Relaxed point defects in AlSiNC (Pmc21)

Each is one defect in a periodic cell, named by the atoms that it adds and removes. Nearby atoms may have rearranged, and its site needn't be the most stable one. Unless it was free, the lattice is the bulk crystal's, which may come from another functional.

Al in place of one N atom (Al25C24N23Si24, charge -4), loosely relaxed in r2SCAN:
96
Lattice="0 0 -10.0605 9.26 0 -5.0302 0 -10.7009 0" pbc="T T T"
N 9.205 -8.805 -13.282
C 7.697 -6.264 -13.241
C 6.169 -3.61 -13.233
C 9.252 -3.646 -13.25
N 6.201 -8.85 -13.129
N 7.706 -0.822 -13.143
Si 6.165 -7.123 -12.592
Si 9.238 -7.136 -12.62
Si 7.711 -4.465 -12.591
Al 4.66 -9.791 -12.512
Al 7.763 -9.764 -12.492
Al 6.182 -1.774 -12.537
C 9.185 -7.055 -10.761
N 1.531 -9.795 -10.726
C 6.132 -7.071 -10.733
C 3.076 -7.005 -10.742
C 1.531 -4.406 -10.718
C 4.642 -4.414 -10.713
C 7.694 -4.431 -10.706
N 9.071 -1.988 -10.742
N 4.583 -9.857 -10.639
N 7.54 -9.825 -10.615
N 3.142 -1.877 -10.603
N 6.156 -1.826 -10.607
Al 3.05 -8.878 -10.156
Al 1.531 -0.912 -10.237
Si 1.53 -6.203 -10.107
Si 4.621 -6.196 -10.102
Si 7.677 -6.195 -10.125
Si 3.089 -3.583 -10.064
Si 6.185 -3.557 -10.069
Al 6.069 -8.898 -10.021
Al 9.06 -8.838 -9.962
Al 4.63 -0.905 -9.992
Al 7.758 -0.896 -10.027
N 3.117 -8.803 -8.254
N 1.533 -0.906 -8.348
C 1.53 -6.301 -8.231
C 4.624 -6.264 -8.212
C 7.677 -6.273 -8.221
C 9.221 -3.684 -8.18
C 3.071 -3.647 -8.224
C 6.153 -3.608 -8.204
N 6.119 -8.851 -8.099
N 7.698 -0.857 -8.106
N 4.62 -0.822 -8.115
N 9.124 -8.788 -8.021
Al 1.533 -9.79 -7.779
Si 3.084 -7.135 -7.591
Si 6.156 -7.124 -7.56
Si 9.222 -7.091 -7.551
Si 1.532 -4.506 -7.599
Si 4.613 -4.464 -7.562
Si 7.675 -4.492 -7.578
Al 0.021 -1.767 -7.557
Al 3.045 -1.77 -7.561
Al 4.559 -9.764 -7.463
Al 7.66 -9.79 -7.48
Al 6.139 -1.773 -7.505
Al 9.201 -1.848 -7.469
C 1.531 -4.564 -5.751
C 3.139 -7.052 -5.732
C 6.19 -7.071 -5.703
C 9.244 -7.005 -5.712
C 4.63 -4.428 -5.681
C 7.683 -4.414 -5.681
N 3.252 -1.989 -5.718
N 7.738 -9.86 -5.607
N 4.783 -9.823 -5.586
N 9.181 -1.879 -5.571
N 6.167 -1.826 -5.574
Al 1.534 -10.166 -5.513
Si 1.532 -6.298 -5.115
Si 4.645 -6.192 -5.095
Si 7.701 -6.195 -5.07
Al 6.254 -8.896 -4.992
Si 0.099 -3.587 -5.013
Si 2.962 -3.586 -5.012
Si 6.14 -3.559 -5.038
Si 9.234 -3.586 -5.031
Al 4.56 -0.894 -5
Al 7.693 -0.909 -4.959
Al 3.262 -8.836 -4.934
Al 1.532 -1.578 -4.724
C 1.53 -6.307 -3.201
C 4.643 -6.272 -3.193
C 3.102 -3.686 -3.146
N 4.622 -0.858 -3.078
N 3.195 -8.788 -2.99
Al 1.53 -9.794 -2.809
N 1.527 -0.971 -2.741
Si 1.531 -4.492 -2.556
Si 3.098 -7.091 -2.522
Si 4.645 -4.492 -2.547
Al 3.116 -1.849 -2.441
Al 0.011 -8.879 -0.095

Al in place of one N atom (Al25C24N23Si24, charge +3, atomic moments summing to 0.5 μB), loosely relaxed in r2SCAN:
96
Lattice="0 0 -10.0605 9.26 0 -5.0302 0 -10.7009 0" pbc="T T T"
C 7.738 -6.344 -13.246
C 6.168 -3.65 -13.247
N 6.212 -8.873 -13.129
N 7.717 -0.868 -13.142
Si 6.176 -7.152 -12.558
Si 7.708 -4.414 -12.61
Al 6.16 -1.81 -12.551
Al 4.653 -9.816 -12.518
Al 7.692 -9.842 -12.482
N 1.607 -9.915 -10.712
C 3.096 -7.099 -10.708
C 6.179 -7.083 -10.704
C 1.54 -4.422 -10.716
C 4.627 -4.447 -10.714
C 7.712 -4.44 -10.705
N 4.635 -9.87 -10.625
N 7.728 -9.862 -10.591
N 3.091 -1.874 -10.619
N 6.168 -1.872 -10.628
Si 1.602 -6.189 -10.133
Si 4.631 -6.237 -10.084
Si 3.099 -3.588 -10.074
Si 6.153 -3.59 -10.063
Al 3.094 -8.943 -10.042
Al 6.15 -8.921 -10.042
Si 7.662 -6.221 -10.001
Al 1.552 -0.955 -10.013
Al 7.713 -0.969 -10.02
Al 4.631 -0.941 -10.006
Al 0.002 -7.76 -8.691
C 1.522 -6.345 -8.215
C 4.611 -6.304 -8.189
C 3.093 -3.652 -8.217
C 6.164 -3.664 -8.208
C 0 -3.613 -8.235
N 3.048 -8.874 -8.098
N 6.128 -8.862 -8.122
C 7.695 -6.296 -8.134
N 1.543 -0.868 -8.112
N 4.63 -0.875 -8.109
N 7.705 -0.916 -8.141
Al 7.591 -9.876 -7.589
Si 4.629 -4.505 -7.575
Si 7.708 -4.474 -7.576
Si 1.552 -4.415 -7.579
Al 1.569 -9.843 -7.451
Al 4.607 -9.817 -7.488
Si 3.085 -7.152 -7.527
Si 6.142 -7.149 -7.535
Al 0 -1.792 -7.522
Al 3.1 -1.811 -7.522
Al 6.159 -1.83 -7.522
Si 0 -6.196 -7.066
N 7.653 -9.915 -5.683
C 3.082 -7.084 -5.674
C 6.164 -7.099 -5.679
C 1.55 -4.44 -5.673
C 4.634 -4.447 -5.683
C 7.72 -4.422 -5.685
N 1.533 -9.864 -5.56
N 4.626 -9.871 -5.595
N 0.001 -1.871 -5.601
N 3.093 -1.873 -5.598
N 6.17 -1.874 -5.588
C 0.001 -7.06 -5.512
Si 4.63 -6.238 -5.054
Si 7.658 -6.189 -5.103
Al 0.001 -8.941 -4.986
Al 3.111 -8.923 -5.012
Al 6.166 -8.943 -5.012
Si 1.599 -6.221 -4.971
Si 0.001 -3.587 -5.029
Si 3.108 -3.591 -5.033
Si 6.162 -3.587 -5.044
Al 1.549 -0.97 -4.989
Al 7.709 -0.954 -4.983
Al 4.63 -0.941 -4.976
C 4.649 -6.303 -3.159
C 0 -3.663 -3.176
C 3.098 -3.663 -3.179
N 3.132 -8.862 -3.089
C 1.565 -6.296 -3.104
N 1.556 -0.916 -3.11
N 4.63 -0.873 -3.079
N 0 -8.902 -2.919
Al 1.668 -9.876 -2.558
Si 0 -7.101 -2.535
Si 3.119 -7.149 -2.503
Si 1.553 -4.474 -2.546
Si 4.633 -4.504 -2.545
Al 0 -1.817 -2.507
Al 3.101 -1.83 -2.492
Al 0 -9.078 -0.785
C 0 -7.106 -0.594
N 0 -1.853 -0.576
Si 0 -3.569 -0.025

Al in place of one N atom (Al25C24N23Si24, charge +1, atomic moments summing to 0.4 μB), loosely relaxed in r2SCAN:
96
Lattice="0 0 -10.0605 9.26 0 -5.0302 0 -10.7009 0" pbc="T T T"
Al 8.779 -8.343 -13.655
C 7.811 -6.421 -13.223
C 6.198 -3.711 -13.239
N 6.098 -8.901 -13.112
N 7.652 -0.944 -13.133
Si 6.182 -7.176 -12.554
Si 7.763 -4.496 -12.604
Al 6.134 -1.872 -12.551
Al 9.246 -1.782 -12.562
Al 4.579 -9.819 -12.509
Al 7.564 -9.949 -12.401
N 1.629 -9.927 -10.781
C 3.106 -7.084 -10.704
C 6.201 -7.073 -10.707
C 1.562 -4.415 -10.703
C 4.64 -4.438 -10.708
C 7.732 -4.43 -10.714
N 4.607 -9.859 -10.618
N 3.084 -1.855 -10.618
N 6.153 -1.875 -10.623
N 9.251 -1.861 -10.636
N 7.661 -9.888 -10.507
Si 1.588 -6.201 -10.074
Si 4.648 -6.229 -10.085
Si 0.02 -3.576 -10.061
Si 3.11 -3.567 -10.06
Si 6.176 -3.593 -10.064
Al 3.056 -8.924 -10.037
Al 6.113 -8.904 -10.022
Al 9.227 -8.908 -10.043
Si 7.714 -6.195 -10.047
Al 7.7 -0.99 -9.992
Al 1.543 -0.919 -10.006
Al 4.624 -0.926 -10
C 4.664 -6.263 -8.19
C 7.719 -6.28 -8.167
C 1.682 -6.116 -8.179
C 0.029 -3.631 -8.202
C 6.197 -3.641 -8.206
C 3.145 -3.547 -8.205
N 3.057 -8.821 -8.101
N 6.116 -8.83 -8.117
N 7.709 -0.93 -8.129
N 1.517 -0.788 -8.103
N 4.645 -0.826 -8.104
N 9.246 -8.884 -7.982
Al 7.594 -9.862 -7.634
Si 4.653 -4.461 -7.577
Si 7.733 -4.477 -7.572
Si 1.624 -4.376 -7.572
Al 4.59 -9.77 -7.484
Al 1.444 -9.669 -7.497
Si 3.132 -7.089 -7.545
Si 6.179 -7.121 -7.535
Al 6.158 -1.813 -7.506
Al 3.092 -1.725 -7.52
Si 0.277 -6.861 -7.285
N 7.609 -9.946 -5.766
C 3.1 -7.057 -5.683
C 6.191 -7.09 -5.671
C 1.574 -4.398 -5.672
C 4.643 -4.431 -5.681
C 7.738 -4.427 -5.672
N 4.601 -9.859 -5.593
N 1.507 -9.831 -5.572
N 6.159 -1.878 -5.573
N 3.089 -1.841 -5.595
C 0.043 -6.997 -5.505
Si 4.649 -6.23 -5.054
Si 7.727 -6.221 -5.089
Al 6.159 -8.954 -5.019
Al 3.082 -8.898 -5.027
Si 1.613 -6.172 -4.983
Si 0.019 -3.582 -5.033
Si 3.113 -3.566 -5.031
Si 6.181 -3.601 -5.034
Al 1.531 -0.935 -5.016
Al 4.623 -0.927 -4.969
Al 7.698 -0.941 -4.977
C 4.658 -6.309 -3.157
C 0.02 -3.654 -3.173
C 3.118 -3.65 -3.173
N 3.092 -8.851 -3.107
C 1.591 -6.272 -3.118
N 1.541 -0.913 -3.133
N 4.615 -0.885 -3.07
Al 1.625 -9.861 -2.596
Si 0.02 -7.076 -2.532
Si 3.116 -7.141 -2.5
Si 1.572 -4.471 -2.531
Si 4.646 -4.517 -2.542
Al 0.002 -1.815 -2.494
Al 3.08 -1.82 -2.49
Al 0.007 -9.069 -0.729
C 0.027 -7.069 -0.645
N 0.001 -1.851 -0.554

Al in place of one N atom (Al25C24N23Si24, charge -1, atomic moments summing to 0.5 μB), loosely relaxed in r2SCAN:
96
Lattice="0 0 -10.0605 9.26 0 -5.0302 0 -10.7009 0" pbc="T T T"
Al 9.251 -8.858 -13.309
C 6.115 -3.609 -13.256
C 7.656 -6.161 -13.246
C 9.247 -3.596 -13.242
N 6.125 -8.862 -13.113
N 7.618 -0.939 -13.138
Si 6.175 -7.109 -12.594
Si 7.671 -4.411 -12.633
Al 6.091 -1.82 -12.55
Al 9.248 -1.749 -12.57
Al 4.577 -9.761 -12.5
Si 9.245 -6.855 -12.506
Al 7.525 -9.957 -12.348
N 1.615 -9.902 -10.828
C 3.065 -7.064 -10.717
C 6.164 -7.051 -10.736
C 1.531 -4.388 -10.727
C 4.613 -4.422 -10.727
C 7.69 -4.383 -10.732
N 4.594 -9.833 -10.61
C 9.247 -6.957 -10.646
N 6.132 -1.851 -10.618
N 3.084 -1.841 -10.616
N 9.249 -1.837 -10.634
N 7.607 -9.894 -10.473
Al 9.25 -8.908 -10.252
Si 1.518 -6.196 -10.115
Si 4.612 -6.22 -10.104
Si 7.686 -6.175 -10.087
Si 3.082 -3.564 -10.076
Si 6.146 -3.574 -10.071
Si 9.248 -3.571 -10.084
Al 3.018 -8.917 -10.037
Al 6.104 -8.873 -10.016
Al 7.69 -0.978 -9.98
Al 1.539 -0.882 -10.013
Al 4.613 -0.898 -9.993
C 4.619 -6.279 -8.207
C 7.676 -6.252 -8.212
C 1.576 -6.163 -8.217
C 3.12 -3.612 -8.226
C 6.157 -3.626 -8.214
C 9.248 -3.632 -8.221
N 3.11 -8.863 -8.083
N 6.14 -8.813 -8.124
N 9.247 -8.84 -8.14
N 1.618 -0.941 -8.107
N 7.713 -0.912 -8.123
N 4.652 -0.829 -8.094
Al 7.67 -9.806 -7.661
Si 3.059 -7.111 -7.563
Si 6.159 -7.108 -7.551
Si 9.248 -7.077 -7.632
Si 4.625 -4.485 -7.594
Si 7.703 -4.466 -7.589
Si 1.563 -4.412 -7.603
Al 4.659 -9.762 -7.47
Al 3.145 -1.822 -7.52
Al 6.172 -1.794 -7.506
Al 9.247 -1.803 -7.506
Al 1.711 -9.961 -7.313
N 7.618 -9.901 -5.799
C 9.248 -6.995 -5.798
C 3.069 -7.052 -5.706
C 6.171 -7.063 -5.688
C 1.545 -4.383 -5.702
C 4.622 -4.422 -5.697
C 7.704 -4.388 -5.696
N 4.643 -9.832 -5.579
N 3.105 -1.852 -5.589
N 6.153 -1.84 -5.586
N 9.248 -1.821 -5.575
Al 9.246 -8.963 -5.517
N 1.633 -9.897 -5.438
Si 1.548 -6.175 -5.058
Si 4.622 -6.219 -5.074
Si 7.717 -6.196 -5.084
Al 3.133 -8.872 -4.982
Al 6.218 -8.915 -5.007
Si 3.09 -3.574 -5.041
Si 6.154 -3.563 -5.046
Si 9.248 -3.552 -5.036
Al 4.623 -0.898 -4.963
Al 7.697 -0.88 -4.983
Al 1.548 -0.979 -4.948
C 1.558 -6.252 -3.182
C 4.615 -6.278 -3.176
C 3.077 -3.626 -3.184
N 3.095 -8.813 -3.09
N 1.522 -0.913 -3.091
N 4.582 -0.828 -3.063
Al 1.564 -9.807 -2.63
Si 1.533 -4.466 -2.559
Si 4.611 -4.485 -2.564
Si 3.076 -7.107 -2.518
Al 3.064 -1.795 -2.476

Al in place of one N atom (Al25C24N23Si24, charge -3, atomic moments summing to 0.3 μB), loosely relaxed in r2SCAN:
96
Lattice="0 0 -10.0605 9.26 0 -5.0302 0 -10.7009 0" pbc="T T T"
N 9.206 -8.802 -13.292
C 7.697 -6.265 -13.244
C 6.167 -3.61 -13.238
C 9.249 -3.638 -13.241
N 6.204 -8.851 -13.128
N 7.712 -0.829 -13.126
Si 6.166 -7.127 -12.593
Si 9.241 -7.135 -12.624
Si 7.704 -4.472 -12.61
Al 4.665 -9.79 -12.508
Al 7.77 -9.762 -12.488
Al 6.181 -1.772 -12.537
C 9.187 -7.04 -10.762
N 1.531 -9.816 -10.738
C 6.128 -7.071 -10.734
C 3.072 -7.008 -10.742
C 1.531 -4.401 -10.723
C 4.631 -4.411 -10.718
C 7.672 -4.442 -10.72
N 9.125 -2.003 -10.679
N 4.589 -9.863 -10.635
N 7.546 -9.825 -10.61
N 3.136 -1.875 -10.611
N 6.165 -1.829 -10.605
Al 3.054 -8.885 -10.167
Al 1.531 -0.92 -10.21
Si 1.53 -6.198 -10.106
Si 4.615 -6.199 -10.104
Si 7.668 -6.209 -10.123
Si 3.085 -3.579 -10.061
Si 6.169 -3.556 -10.071
Al 6.07 -8.899 -10.018
Al 9.051 -8.826 -9.954
Al 4.627 -0.907 -9.984
Al 7.764 -0.891 -10.016
N 3.116 -8.799 -8.265
N 1.53 -0.912 -8.335
C 1.531 -6.285 -8.222
C 4.625 -6.265 -8.215
C 7.678 -6.271 -8.221
C 9.227 -3.678 -8.203
C 3.074 -3.638 -8.213
C 6.155 -3.608 -8.208
N 6.117 -8.851 -8.097
N 7.698 -0.857 -8.102
N 4.61 -0.829 -8.096
N 9.128 -8.792 -8.019
Al 1.533 -9.784 -7.805
Si 3.082 -7.133 -7.594
Si 6.156 -7.127 -7.562
Si 9.224 -7.093 -7.551
Si 1.532 -4.495 -7.592
Si 4.619 -4.471 -7.581
Si 7.68 -4.487 -7.583
Al 4.551 -9.761 -7.458
Al 7.656 -9.79 -7.477
Al 0.027 -1.762 -7.535
Al 3.035 -1.762 -7.536
Al 6.141 -1.772 -7.506
Al 9.194 -1.848 -7.472
C 6.195 -7.071 -5.704
C 3.136 -7.038 -5.732
C 9.249 -7.009 -5.712
C 1.531 -4.514 -5.718
C 4.651 -4.44 -5.693
C 7.692 -4.41 -5.687
N 3.195 -2.004 -5.652
N 7.734 -9.864 -5.604
N 4.778 -9.822 -5.58
N 9.186 -1.877 -5.58
N 6.157 -1.828 -5.574
Al 1.535 -10.136 -5.545
Si 1.532 -6.288 -5.107
Si 4.655 -6.206 -5.093
Si 7.707 -6.197 -5.073
Al 6.255 -8.898 -4.989
Si 0.006 -3.642 -5.037
Si 3.056 -3.643 -5.037
Si 6.154 -3.556 -5.041
Si 9.239 -3.581 -5.029
Al 4.554 -0.889 -4.988
Al 7.694 -0.91 -4.953
Al 3.275 -8.823 -4.924
Al 1.531 -1.519 -4.734
C 1.53 -6.305 -3.198
C 4.642 -6.27 -3.192
C 3.095 -3.678 -3.171
N 4.622 -0.857 -3.073
N 3.192 -8.792 -2.986
Al 1.531 -9.801 -2.809
N 1.528 -1 -2.82
Si 1.531 -4.493 -2.565
Si 4.641 -4.487 -2.553
Si 3.097 -7.092 -2.521
Al 3.125 -1.848 -2.444
Al 0.009 -8.886 -0.106

Al in place of one C atom (Al25C23N24Si24, charge -1), relaxed in r2SCAN:
96
Lattice="0 0 -10.0605 9.26 0 -5.0302 0 -10.7009 0" pbc="T T T"
Al 9.253 -8.894 -15.056
C 9.209 -3.538 -13.26
C 7.629 -6.295 -13.248
C 6.164 -3.646 -13.249
N 9.171 -8.987 -13.126
N 6.138 -8.855 -13.132
N 7.663 -0.864 -13.136
Si 6.124 -7.117 -12.594
Si 7.72 -4.486 -12.634
Al 9.231 -1.742 -12.552
Al 4.615 -9.789 -12.509
Al 7.647 -9.828 -12.505
Si 9.047 -7.273 -12.501
Al 6.157 -1.819 -12.548
C 3.131 -7.098 -10.839
C 1.545 -4.345 -10.831
C 6.165 -7.073 -10.74
C 9.207 -7.11 -10.656
C 4.627 -4.423 -10.723
C 7.72 -4.421 -10.738
N 4.635 -9.854 -10.619
N 7.695 -9.868 -10.611
N 1.544 -9.837 -10.604
N 6.17 -1.859 -10.616
N 3.088 -1.825 -10.624
N 9.249 -1.826 -10.617
Si 1.545 -6.2 -10.422
Si 4.621 -6.235 -10.12
Si 7.695 -6.221 -10.1
Si 3.083 -3.564 -10.087
Si 6.174 -3.592 -10.076
Si 9.242 -3.553 -10.062
Al 3.095 -8.895 -10.027
Al 6.171 -8.906 -10.033
Al 9.249 -8.946 -10.029
Al 1.544 -0.908 -9.994
Al 4.636 -0.92 -9.998
Al 7.703 -0.926 -9.989
Al 1.543 -6.265 -8.245
C 4.718 -6.295 -8.221
C 7.731 -6.263 -8.227
C 6.184 -3.644 -8.219
C 9.237 -3.61 -8.223
C 3.139 -3.538 -8.23
N 3.176 -8.985 -8.097
N 6.209 -8.854 -8.102
N 4.684 -0.863 -8.106
N 7.721 -0.857 -8.095
N 1.544 -0.845 -8.1
Si 6.225 -7.117 -7.565
Si 9.25 -7.136 -7.637
Si 4.628 -4.486 -7.605
Si 7.722 -4.484 -7.59
Al 1.544 -9.766 -7.496
Al 4.7 -9.828 -7.476
Al 7.733 -9.788 -7.478
Si 3.301 -7.272 -7.472
Si 1.544 -4.213 -7.492
Al 6.191 -1.818 -7.518
Al 3.117 -1.742 -7.523
C 9.22 -7.098 -5.809
C 6.183 -7.073 -5.71
C 4.627 -4.422 -5.708
C 7.723 -4.423 -5.692
N 1.544 -9.852 -5.597
N 4.653 -9.868 -5.582
N 7.713 -9.853 -5.588
C 3.137 -7.11 -5.626
C 1.544 -4.343 -5.62
N 6.179 -1.859 -5.586
N 3.101 -1.826 -5.588
Si 1.542 -6.221 -5.131
Si 4.652 -6.221 -5.069
Si 7.728 -6.235 -5.089
Al 3.098 -8.945 -4.999
Al 6.177 -8.906 -5.002
Si 3.106 -3.553 -5.033
Si 6.174 -3.592 -5.046
Al 1.545 -0.918 -4.975
Al 4.646 -0.926 -4.96
Al 7.713 -0.92 -4.966
C 1.544 -6.275 -3.222
C 4.618 -6.264 -3.195
C 3.112 -3.61 -3.194
N 0.009 -8.886 -3.088
N 3.079 -8.887 -3.089
N 1.544 -0.851 -3.073
N 4.628 -0.858 -3.067
Si 3.099 -7.137 -2.608
Si 4.628 -4.484 -2.559
Si 1.545 -4.442 -2.629
Al 0.004 -1.786 -2.485
Al 3.085 -1.787 -2.486
Al 1.544 -9.783 -2.444
N 0.001 -1.825 -0.562
Si 0.007 -3.565 -0.026

Si in place of one N atom (Al24C24N23Si25, charge +1), loosely relaxed in r2SCAN:
96
Lattice="0 0 -10.0605 9.26 0 -5.0302 0 -10.7009 0" pbc="T T T"
Si 8.839 -8.548 -13.322
C 7.814 -6.534 -13.281
C 6.194 -3.718 -13.259
N 6.004 -8.911 -13.126
N 7.638 -0.922 -13.137
Si 6.149 -7.203 -12.579
Si 7.758 -4.441 -12.598
Al 6.121 -1.868 -12.561
Al 9.229 -1.762 -12.56
Al 7.413 -9.956 -12.351
N 1.552 -9.87 -10.735
C 3.094 -7.065 -10.728
C 6.187 -7.073 -10.735
C 1.555 -4.392 -10.726
C 4.629 -4.424 -10.726
C 7.721 -4.414 -10.728
N 4.575 -9.848 -10.622
N 6.141 -1.863 -10.63
N 3.069 -1.833 -10.626
N 9.24 -1.844 -10.634
N 7.614 -9.893 -10.492
Al 3.033 -8.902 -10.052
Al 9.2 -8.897 -10.092
Si 1.56 -6.189 -10.132
Si 4.635 -6.219 -10.109
Si 7.696 -6.191 -10.077
Si 3.095 -3.552 -10.082
Si 6.161 -3.579 -10.076
Al 6.089 -8.897 -10.008
Al 7.685 -0.977 -9.972
Al 1.523 -0.896 -10.025
Al 4.61 -0.912 -10.004
C 4.655 -6.252 -8.214
C 7.703 -6.262 -8.212
C 1.658 -6.129 -8.22
C 0.021 -3.621 -8.218
C 6.187 -3.623 -8.219
C 3.133 -3.549 -8.224
N 3.076 -8.813 -8.113
N 6.121 -8.823 -8.112
N 9.223 -8.843 -8.114
N 7.702 -0.904 -8.11
N 1.509 -0.793 -8.116
N 4.632 -0.82 -8.107
Al 7.643 -9.814 -7.607
Si 3.129 -7.08 -7.566
Si 6.175 -7.111 -7.557
Si 4.647 -4.455 -7.595
Si 7.725 -4.473 -7.593
Si 1.618 -4.371 -7.592
Al 4.61 -9.761 -7.482
Al 1.572 -9.732 -7.454
Al 6.153 -1.794 -7.509
Al 9.248 -1.8 -7.522
Al 3.088 -1.732 -7.525
Si 0.228 -6.772 -7.335
N 7.63 -9.907 -5.74
C 3.096 -7.052 -5.709
C 6.187 -7.083 -5.695
C 1.568 -4.384 -5.695
C 4.637 -4.42 -5.699
C 7.73 -4.43 -5.688
N 1.511 -9.828 -5.579
N 4.592 -9.85 -5.595
C 0.037 -6.97 -5.564
N 6.149 -1.867 -5.577
N 3.075 -1.829 -5.599
N 9.245 -1.841 -5.584
Al 9.223 -8.928 -5.45
Si 7.754 -6.254 -5.137
Si 4.65 -6.223 -5.079
Si 6.181 -3.598 -5.059
Al 3.073 -8.887 -5.013
Al 6.158 -8.94 -5.016
Si 1.613 -6.161 -5.017
Si 0.014 -3.568 -5.044
Si 3.107 -3.556 -5.045
Al 1.521 -0.92 -4.993
Al 4.613 -0.915 -4.974
Al 7.687 -0.917 -4.99
C 4.647 -6.301 -3.182
C 1.588 -6.247 -3.168
C 0.012 -3.637 -3.187
C 3.112 -3.632 -3.189
N 3.034 -8.842 -3.1
N 1.523 -0.876 -3.109
N 4.602 -0.884 -3.075
Al 1.526 -9.803 -2.556
Si 0.014 -7.074 -2.601
Si 1.564 -4.46 -2.555
Si 4.631 -4.515 -2.558
Al 4.509 -9.818 -2.453
Si 3.094 -7.127 -2.526
Al 3.06 -1.803 -2.496
C 0.039 -7.001 -0.777
Si 0.006 -3.568 -0.023

Si in place of one N atom (Al24C24N23Si25, charge +3), loosely relaxed in r2SCAN:
96
Lattice="0 0 -10.0605 9.26 0 -5.0302 0 -10.7009 0" pbc="T T T"
N 9.142 -8.836 -13.297
C 6.173 -3.653 -13.252
C 7.695 -6.28 -13.247
N 6.158 -8.872 -13.132
N 7.712 -0.871 -13.117
Si 9.237 -7.145 -12.715
Si 6.171 -7.143 -12.598
Si 7.717 -4.489 -12.636
Al 4.69 -9.851 -12.454
Al 7.716 -9.799 -12.541
Al 6.178 -1.824 -12.547
C 6.175 -7.102 -10.736
C 3.089 -7.043 -10.719
C 7.74 -4.464 -10.735
C 1.543 -4.42 -10.722
C 4.636 -4.434 -10.733
N 1.544 -9.857 -10.579
N 4.652 -9.909 -10.611
N 7.686 -9.875 -10.618
N 3.092 -1.865 -10.613
N 6.181 -1.884 -10.617
Al 3.137 -8.908 -10.145
Si 1.543 -6.205 -10.11
Si 4.638 -6.214 -10.109
Si 7.681 -6.237 -10.099
Si 3.09 -3.593 -10.073
Si 6.175 -3.606 -10.077
Si 9.255 -3.596 -10.07
Al 6.114 -8.937 -10.025
Al 1.544 -0.96 -10.018
Al 4.638 -0.965 -9.98
Al 7.7 -0.955 -9.995
Al 8.895 -8.85 -9.735
N 3.203 -8.838 -8.264
C 1.543 -6.285 -8.22
C 4.652 -6.281 -8.217
C 7.724 -6.304 -8.221
C 6.174 -3.653 -8.223
C -0.001 -3.636 -8.214
C 3.086 -3.636 -8.213
N 6.187 -8.872 -8.103
N 4.635 -0.872 -8.088
N 7.711 -0.876 -8.106
N 1.543 -0.831 -8.104
Al 1.541 -9.685 -7.941
N 9.209 -8.864 -7.941
Si 3.11 -7.146 -7.686
Si 6.175 -7.144 -7.567
Si 1.543 -4.481 -7.611
Si 4.63 -4.488 -7.606
Si 7.713 -4.484 -7.595
Al 4.631 -9.801 -7.51
Si 9.253 -7.091 -7.507
Al 0.004 -1.788 -7.529
Al 3.082 -1.788 -7.53
Al 6.168 -1.824 -7.517
Al 9.238 -1.812 -7.501
Al 7.656 -9.851 -7.425
Si 1.544 -8.481 -5.943
C 0.076 -7.175 -5.746
C 3.01 -7.175 -5.747
C 6.17 -7.103 -5.704
C 9.257 -7.042 -5.689
C 4.607 -4.465 -5.706
C 1.543 -4.421 -5.705
C 7.711 -4.434 -5.702
N 4.662 -9.876 -5.588
N 7.694 -9.91 -5.583
N 6.167 -1.885 -5.586
N 9.255 -1.864 -5.583
N 0.003 -1.846 -5.589
N 3.085 -1.847 -5.59
Al 9.209 -8.908 -5.117
Si 4.665 -6.238 -5.068
Si 7.708 -6.213 -5.078
Al 6.234 -8.938 -4.994
Si 1.543 -6.137 -5.024
Si 3.092 -3.596 -5.04
Si 6.172 -3.606 -5.047
Si 9.257 -3.592 -5.043
Al 4.648 -0.955 -4.964
Al 1.544 -1.082 -4.888
Al 7.709 -0.965 -4.949
Al 3.455 -8.847 -4.706
C 1.543 -6.293 -3.171
C 4.622 -6.304 -3.191
C 0.002 -3.642 -3.189
C 3.085 -3.643 -3.189
N 1.544 -0.851 -3.056
N 4.635 -0.876 -3.075
N 3.139 -8.862 -2.913
Si 4.635 -4.484 -2.566
Si 3.095 -7.092 -2.477
Si 1.543 -4.467 -2.545
Al 3.109 -1.813 -2.47
Al 1.544 -9.792 -2.431
